Relaxed structures from a DFT study of atomic H adsorbed on Rh(211) precovered with 15.0 H per nm²

They can include metastable forms and reference structures, such as a clean host or a free molecule. Learned potentials proposed many of the starting structures, and made any amorphous part.

A slab (H16Rh72), relaxed in rev-vdW-DF2 with the first 36 atoms held:
88
Lattice="10.4379 0 0 -2.0876 10.227 0 0 0 22.5" pbc="T T F"
Rh 9.394 0.852 6
Rh 7.307 2.557 6
Rh 5.219 4.261 6
Rh 3.131 5.966 6
Rh 1.044 7.67 6
Rh -1.044 9.375 6
Rh 3.479 0 6.778
Rh 1.392 1.704 6.778
Rh -0.696 3.409 6.778
Rh 7.654 5.114 6.778
Rh 5.567 6.818 6.778
Rh 3.479 8.523 6.778
Rh 5.915 0.852 7.556
Rh 3.827 2.557 7.556
Rh 1.74 4.261 7.556
Rh -0.348 5.966 7.556
Rh 8.002 7.67 7.556
Rh 5.915 9.375 7.556
Rh 0 0 8.334
Rh 8.35 1.704 8.334
Rh 6.263 3.409 8.334
Rh 4.175 5.114 8.334
Rh 2.088 6.818 8.334
Rh 0 8.523 8.334
Rh 2.436 0.852 9.112
Rh 0.348 2.557 9.112
Rh 8.698 4.261 9.112
Rh 6.611 5.966 9.112
Rh 4.523 7.67 9.112
Rh 2.436 9.375 9.112
Rh 6.959 0 9.89
Rh 4.871 1.704 9.89
Rh 2.783 3.409 9.89
Rh 0.696 5.114 9.89
Rh -1.392 6.818 9.89
Rh 6.959 8.523 9.89
Rh 9.387 0.845 10.645
Rh 7.3 2.55 10.64
Rh 5.214 4.253 10.64
Rh 3.126 5.957 10.645
Rh 1.037 7.659 10.647
Rh -1.053 9.366 10.647
Rh 1.38 1.685 11.426
Rh 9.734 3.388 11.415
Rh 7.642 5.098 11.41
Rh 5.548 6.806 11.415
Rh 3.463 8.507 11.426
Rh 1.372 10.203 11.429
Rh 5.919 0.857 12.188
Rh 3.83 2.562 12.188
Rh 1.737 4.259 12.191
Rh -0.35 5.963 12.192
Rh 8 7.668 12.192
Rh 5.913 9.371 12.191
Rh 8.32 1.705 13.011
Rh 6.251 3.395 13.026
Rh 4.182 5.084 13.011
Rh 2.072 6.79 13.041
Rh -0.019 8.499 13.047
Rh 8.326 10.206 13.041
Rh 2.435 0.857 13.793
Rh 0.32 2.55 13.786
Rh 8.666 4.25 13.751
Rh 6.606 5.932 13.751
Rh 4.521 7.642 13.785
Rh 2.44 9.375 13.793
H 9.612 1.179 14.196
H 3.408 6.245 14.196
H 1.313 7.981 14.203
H -0.794 9.7 14.203
Rh 6.978 0.013 14.483
Rh 4.896 1.735 14.48
Rh 2.792 3.431 14.483
H 6.949 4.249 14.472
Rh 0.668 5.111 14.492
Rh 9.02 6.786 14.479
Rh 6.961 8.495 14.492
H 3.731 0.308 14.956
H 1.64 2.019 14.955
H -0.476 3.709 14.962
H 5.817 7.094 14.962
H 3.738 8.829 14.955
H 6.346 1.365 15.418
H 4.243 3.082 15.417
H 2.049 4.667 15.495
H -0.078 6.33 15.521
H 8.304 8.007 15.522
H 6.25 9.759 15.495

A slab (H16Rh72), relaxed in rev-vdW-DF2 with the first 36 atoms held:
88
Lattice="10.4379 0 0 -2.0876 10.227 0 0 0 22.5" pbc="T T F"
Rh 9.394 0.852 6
Rh 7.307 2.557 6
Rh 5.219 4.261 6
Rh 3.131 5.966 6
Rh 1.044 7.67 6
Rh -1.044 9.375 6
Rh 3.479 0 6.778
Rh 1.392 1.704 6.778
Rh -0.696 3.409 6.778
Rh 7.654 5.114 6.778
Rh 5.567 6.818 6.778
Rh 3.479 8.523 6.778
Rh 5.915 0.852 7.556
Rh 3.827 2.557 7.556
Rh 1.74 4.261 7.556
Rh -0.348 5.966 7.556
Rh 8.002 7.67 7.556
Rh 5.915 9.375 7.556
Rh 0 0 8.334
Rh 8.35 1.704 8.334
Rh 6.263 3.409 8.334
Rh 4.175 5.114 8.334
Rh 2.088 6.818 8.334
Rh 0 8.523 8.334
Rh 2.436 0.852 9.112
Rh 0.348 2.557 9.112
Rh 8.698 4.261 9.112
Rh 6.611 5.966 9.112
Rh 4.523 7.67 9.112
Rh 2.436 9.375 9.112
Rh 6.959 0 9.89
Rh 4.871 1.704 9.89
Rh 2.783 3.409 9.89
Rh 0.696 5.114 9.89
Rh -1.392 6.818 9.89
Rh 6.959 8.523 9.89
Rh 5.213 4.254 10.646
Rh 3.125 5.959 10.639
Rh 1.039 7.663 10.639
Rh -1.05 9.367 10.646
Rh 9.384 0.84 10.651
Rh 7.297 2.544 10.651
Rh 1.373 1.689 11.424
Rh 9.727 3.39 11.424
Rh 7.643 5.092 11.424
Rh 5.558 6.797 11.418
Rh 3.467 8.507 11.411
Rh 1.373 10.214 11.418
Rh 5.912 0.848 12.199
Rh 3.827 2.551 12.193
Rh 1.744 4.264 12.186
Rh -0.346 5.971 12.186
Rh 7.997 7.669 12.193
Rh 5.911 9.371 12.199
Rh 8.333 1.683 13.048
Rh 6.237 3.388 13.041
Rh 4.136 5.119 13.017
Rh 2.087 6.818 13.003
Rh 0.013 8.485 13.017
Rh 8.335 10.198 13.041
Rh 4.476 7.632 13.743
Rh 2.407 9.321 13.743
Rh 2.433 0.828 13.783
Rh 0.352 2.561 13.791
Rh 8.702 4.266 13.791
Rh 6.588 5.958 13.783
H 9.66 1.166 14.202
H 7.561 2.88 14.203
H 5.439 4.595 14.194
H -0.761 9.657 14.194
Rh 4.869 1.688 14.495
Rh 2.802 3.428 14.484
Rh 0.734 5.16 14.473
Rh -1.377 6.84 14.484
Rh 6.943 8.517 14.495
Rh 4.853 10.205 14.496
H 3.718 0.273 14.942
H 5.787 7.107 14.942
H 3.69 8.78 14.933
H 1.647 2.009 14.951
H -0.435 3.728 14.95
H 7.902 5.424 14.95
H 2.194 4.806 15.398
H 0.096 6.521 15.397
H 6.233 1.228 15.509
H 4.172 2.956 15.491
H 8.325 8.087 15.492
H 6.219 9.761 15.509

A slab (H17Rh72), relaxed in rev-vdW-DF2 with the first 36 atoms held:
89
Lattice="10.4379 0 0 -2.0876 10.227 0 0 0 22.5" pbc="T T F"
Rh 9.394 0.852 6
Rh 7.307 2.557 6
Rh 5.219 4.261 6
Rh 3.131 5.966 6
Rh 1.044 7.67 6
Rh -1.044 9.375 6
Rh 3.479 0 6.778
Rh 1.392 1.704 6.778
Rh -0.696 3.409 6.778
Rh 7.654 5.114 6.778
Rh 5.567 6.818 6.778
Rh 3.479 8.523 6.778
Rh 5.915 0.852 7.556
Rh 3.827 2.557 7.556
Rh 1.74 4.261 7.556
Rh -0.348 5.966 7.556
Rh 8.002 7.67 7.556
Rh 5.915 9.375 7.556
Rh 0 0 8.334
Rh 8.35 1.704 8.334
Rh 6.263 3.409 8.334
Rh 4.175 5.114 8.334
Rh 2.088 6.818 8.334
Rh 0 8.523 8.334
Rh 2.436 0.852 9.112
Rh 0.348 2.557 9.112
Rh 8.698 4.261 9.112
Rh 6.611 5.966 9.112
Rh 4.523 7.67 9.112
Rh 2.436 9.375 9.112
Rh 6.959 0 9.89
Rh 4.871 1.704 9.89
Rh 2.783 3.409 9.89
Rh 0.696 5.114 9.89
Rh -1.392 6.818 9.89
Rh 6.959 8.523 9.89
Rh 5.213 4.253 10.644
Rh 3.126 5.954 10.636
Rh 1.034 7.663 10.636
Rh -1.05 9.367 10.644
Rh 9.384 0.839 10.652
Rh 7.296 2.544 10.652
Rh 1.374 1.692 11.427
Rh 9.727 3.391 11.421
Rh 7.646 5.094 11.427
Rh 5.557 6.797 11.416
Rh 3.464 8.505 11.413
Rh 1.373 10.212 11.417
Rh 5.912 0.847 12.198
Rh 3.827 2.552 12.191
Rh 1.742 4.267 12.199
Rh -0.343 5.97 12.199
Rh 7.997 7.669 12.191
Rh 5.911 9.371 12.198
Rh 8.336 1.687 13.048
Rh 6.234 3.389 13.039
Rh 4.139 5.116 13.018
Rh 2.102 6.835 12.991
Rh 0.009 8.487 13.018
Rh 8.336 10.195 13.039
Rh 4.489 7.642 13.745
Rh 2.414 9.336 13.746
Rh 2.432 0.823 13.782
Rh 0.35 2.558 13.781
Rh 8.698 4.264 13.781
Rh 6.582 5.957 13.782
H 9.655 1.166 14.201
H 7.561 2.875 14.201
H 5.432 4.594 14.2
H -0.761 9.65 14.2
Rh 4.87 1.691 14.495
Rh 2.806 3.408 14.487
Rh 0.739 5.166 14.544
Rh 9.04 6.841 14.487
Rh 6.944 8.519 14.495
Rh 4.861 10.215 14.496
H 1.819 6.49 14.694
H 3.717 0.273 14.946
H 1.642 2.003 14.945
H 7.897 5.42 14.945
H 5.786 7.105 14.946
H 3.703 8.798 14.934
H -0.404 3.765 14.96
H 6.236 1.237 15.508
H 4.167 2.947 15.506
H 2.057 4.593 15.549
H -0.087 6.343 15.549
H 8.314 8.08 15.507
H 6.226 9.767 15.508

A slab (H17Rh72), relaxed in rev-vdW-DF2 with the first 36 atoms held:
89
Lattice="10.4379 0 0 -2.0876 10.227 0 0 0 22.5" pbc="T T F"
Rh 9.394 0.852 6
Rh 7.307 2.557 6
Rh 5.219 4.261 6
Rh 3.131 5.966 6
Rh 1.044 7.67 6
Rh -1.044 9.375 6
Rh 3.479 0 6.778
Rh 1.392 1.704 6.778
Rh -0.696 3.409 6.778
Rh 7.654 5.114 6.778
Rh 5.567 6.818 6.778
Rh 3.479 8.523 6.778
Rh 5.915 0.852 7.556
Rh 3.827 2.557 7.556
Rh 1.74 4.261 7.556
Rh -0.348 5.966 7.556
Rh 8.002 7.67 7.556
Rh 5.915 9.375 7.556
Rh 0 0 8.334
Rh 8.35 1.704 8.334
Rh 6.263 3.409 8.334
Rh 4.175 5.114 8.334
Rh 2.088 6.818 8.334
Rh 0 8.523 8.334
Rh 2.436 0.852 9.112
Rh 0.348 2.557 9.112
Rh 8.698 4.261 9.112
Rh 6.611 5.966 9.112
Rh 4.523 7.67 9.112
Rh 2.436 9.375 9.112
Rh 6.959 0 9.89
Rh 4.871 1.704 9.89
Rh 2.783 3.409 9.89
Rh 0.696 5.114 9.89
Rh -1.392 6.818 9.89
Rh 6.959 8.523 9.89
Rh 9.388 0.844 10.644
Rh 3.125 5.958 10.644
Rh 1.038 7.659 10.636
Rh -1.054 9.367 10.636
Rh 7.296 2.543 10.652
Rh 5.208 4.248 10.652
Rh 1.373 1.69 11.416
Rh 9.725 3.397 11.427
Rh 7.64 5.096 11.421
Rh 5.558 6.798 11.427
Rh 3.469 8.501 11.417
Rh 1.377 10.209 11.413
Rh 5.911 0.848 12.198
Rh 3.824 2.552 12.198
Rh 1.739 4.256 12.191
Rh -0.345 5.971 12.199
Rh 8.007 7.674 12.199
Rh 5.91 9.373 12.191
Rh 8.336 1.672 13.039
Rh 6.249 3.391 13.048
Rh 4.146 5.093 13.039
Rh 2.051 6.82 13.018
Rh 0.014 8.54 12.991
Rh -2.078 10.192 13.018
Rh 2.415 0.814 13.745
Rh 2.402 9.347 13.746
Rh 0.345 2.527 13.782
Rh 8.701 4.262 13.781
Rh 6.611 5.968 13.781
Rh 4.495 7.661 13.783
H 9.677 1.128 14.2
H 7.568 2.87 14.201
H 5.474 4.58 14.201
H 3.345 6.298 14.2
Rh 4.861 1.692 14.496
Rh 2.782 3.394 14.495
Rh 0.719 5.112 14.487
Rh -1.349 6.871 14.544
Rh 6.953 8.545 14.487
Rh 4.858 10.223 14.495
H -0.267 8.193 14.694
H 3.705 0.274 14.934
H 1.629 1.977 14.946
H -0.445 3.708 14.945
H 5.809 7.123 14.945
H 3.699 8.81 14.946
H 7.945 5.471 14.96
H 6.227 1.244 15.508
H 4.149 2.941 15.507
H 2.079 4.649 15.506
H -0.031 6.296 15.549
H 8.264 8.049 15.548
H 6.23 9.786 15.506

A slab (H17Rh72), relaxed in rev-vdW-DF2 with the first 36 atoms held:
89
Lattice="10.4379 0 0 -2.0876 10.227 0 0 0 22.5" pbc="T T F"
Rh 9.394 0.852 6
Rh 7.307 2.557 6
Rh 5.219 4.261 6
Rh 3.131 5.966 6
Rh 1.044 7.67 6
Rh -1.044 9.375 6
Rh 3.479 0 6.778
Rh 1.392 1.704 6.778
Rh -0.696 3.409 6.778
Rh 7.654 5.114 6.778
Rh 5.567 6.818 6.778
Rh 3.479 8.523 6.778
Rh 5.915 0.852 7.556
Rh 3.827 2.557 7.556
Rh 1.74 4.261 7.556
Rh -0.348 5.966 7.556
Rh 8.002 7.67 7.556
Rh 5.915 9.375 7.556
Rh 0 0 8.334
Rh 8.35 1.704 8.334
Rh 6.263 3.409 8.334
Rh 4.175 5.114 8.334
Rh 2.088 6.818 8.334
Rh 0 8.523 8.334
Rh 2.436 0.852 9.112
Rh 0.348 2.557 9.112
Rh 8.698 4.261 9.112
Rh 6.611 5.966 9.112
Rh 4.523 7.67 9.112
Rh 2.436 9.375 9.112
Rh 6.959 0 9.89
Rh 4.871 1.704 9.89
Rh 2.783 3.409 9.89
Rh 0.696 5.114 9.89
Rh -1.392 6.818 9.89
Rh 6.959 8.523 9.89
Rh 9.388 0.844 10.643
Rh 7.301 2.55 10.644
Rh 5.214 4.253 10.642
Rh 3.124 5.959 10.642
Rh 1.038 7.664 10.644
Rh -1.05 9.367 10.643
Rh 1.378 1.688 11.41
Rh 9.725 3.395 11.416
Rh 7.641 5.097 11.423
Rh 5.547 6.794 11.428
Rh 3.466 8.506 11.423
Rh 1.381 10.208 11.416
Rh 5.915 0.85 12.191
Rh 3.829 2.555 12.186
Rh 1.738 4.263 12.186
Rh -0.351 5.966 12.191
Rh 8.001 7.67 12.191
Rh 5.914 9.374 12.191
Rh 8.337 1.681 13.038
Rh 6.246 3.385 13.035
Rh 4.154 5.088 13.036
Rh 2.067 6.798 13.035
Rh -0.02 8.505 13.038
Rh 8.338 10.213 13.042
Rh 2.418 0.873 13.756
Rh 0.371 2.544 13.756
Rh 8.69 4.242 13.788
Rh 6.604 5.955 13.789
Rh 4.513 7.662 13.789
Rh 2.418 9.364 13.788
H 9.66 1.159 14.198
H 7.559 2.86 14.207
H 5.473 4.569 14.201
H 3.382 6.277 14.202
H 1.289 7.979 14.207
H -0.797 9.697 14.198
Rh 6.953 0.002 14.492
Rh 4.853 1.705 14.49
Rh 2.755 3.374 14.478
Rh 0.7 5.096 14.49
Rh -1.389 6.813 14.492
Rh 6.958 8.523 14.492
H 3.709 0.32 14.956
H -0.428 3.699 14.956
H 7.907 5.409 14.964
H 5.813 7.119 14.963
H 3.718 8.83 14.964
H 6.23 1.255 15.495
H 4.107 2.926 15.516
H 2.045 4.61 15.516
H -0.017 6.356 15.495
H 8.342 8.08 15.49
H 6.247 9.79 15.49

A slab (H17Rh72), relaxed in rev-vdW-DF2 with the first 36 atoms held:
89
Lattice="10.4379 0 0 -2.0876 10.227 0 0 0 22.5" pbc="T T F"
Rh 9.394 0.852 6
Rh 7.307 2.557 6
Rh 5.219 4.261 6
Rh 3.131 5.966 6
Rh 1.044 7.67 6
Rh -1.044 9.375 6
Rh 3.479 0 6.778
Rh 1.392 1.704 6.778
Rh -0.696 3.409 6.778
Rh 7.654 5.114 6.778
Rh 5.567 6.818 6.778
Rh 3.479 8.523 6.778
Rh 5.915 0.852 7.556
Rh 3.827 2.557 7.556
Rh 1.74 4.261 7.556
Rh -0.348 5.966 7.556
Rh 8.002 7.67 7.556
Rh 5.915 9.375 7.556
Rh 0 0 8.334
Rh 8.35 1.704 8.334
Rh 6.263 3.409 8.334
Rh 4.175 5.114 8.334
Rh 2.088 6.818 8.334
Rh 0 8.523 8.334
Rh 2.436 0.852 9.112
Rh 0.348 2.557 9.112
Rh 8.698 4.261 9.112
Rh 6.611 5.966 9.112
Rh 4.523 7.67 9.112
Rh 2.436 9.375 9.112
Rh 6.959 0 9.89
Rh 4.871 1.704 9.89
Rh 2.783 3.409 9.89
Rh 0.696 5.114 9.89
Rh -1.392 6.818 9.89
Rh 6.959 8.523 9.89
Rh 9.389 0.845 10.644
Rh 7.301 2.55 10.645
Rh 5.209 4.249 10.649
Rh 3.126 5.958 10.645
Rh 1.038 7.663 10.644
Rh -1.049 9.368 10.636
Rh 1.376 1.69 11.417
Rh 9.726 3.394 11.424
Rh 7.639 5.097 11.423
Rh 5.554 6.799 11.423
Rh 3.468 8.504 11.424
Rh 1.38 10.209 11.417
Rh 5.913 0.851 12.194
Rh 3.824 2.552 12.196
Rh 1.739 4.259 12.194
Rh -0.348 5.961 12.19
Rh 8.007 7.676 12.187
Rh 5.911 9.373 12.19
Rh 8.334 1.674 13.034
Rh 6.246 3.387 13.039
Rh 4.157 5.092 13.039
Rh 2.062 6.796 13.034
Rh -0.032 8.529 13.015
Rh -2.075 10.197 13.015
Rh 2.405 0.815 13.749
Rh 0.342 2.529 13.781
Rh 8.693 4.253 13.788
Rh 6.612 5.967 13.789
Rh 4.517 7.663 13.788
Rh 2.409 9.363 13.781
H 9.67 1.137 14.194
H 7.567 2.861 14.201
H 5.478 4.578 14.202
H 3.377 6.281 14.201
H 1.268 7.997 14.194
Rh 6.954 0 14.493
Rh 4.86 1.7 14.495
Rh 2.781 3.397 14.495
Rh 0.697 5.109 14.493
Rh -1.373 6.842 14.483
Rh 6.978 8.546 14.483
H 3.704 0.285 14.948
H 1.626 1.982 14.948
H -0.452 3.7 14.956
H 7.906 5.422 14.956
H 5.819 7.126 14.956
H 3.715 8.819 14.956
H 8.433 8.197 15.416
H 6.232 1.252 15.501
H 4.154 2.956 15.504
H 2.068 4.652 15.501
H 0.009 6.393 15.481
H 6.262 9.81 15.481
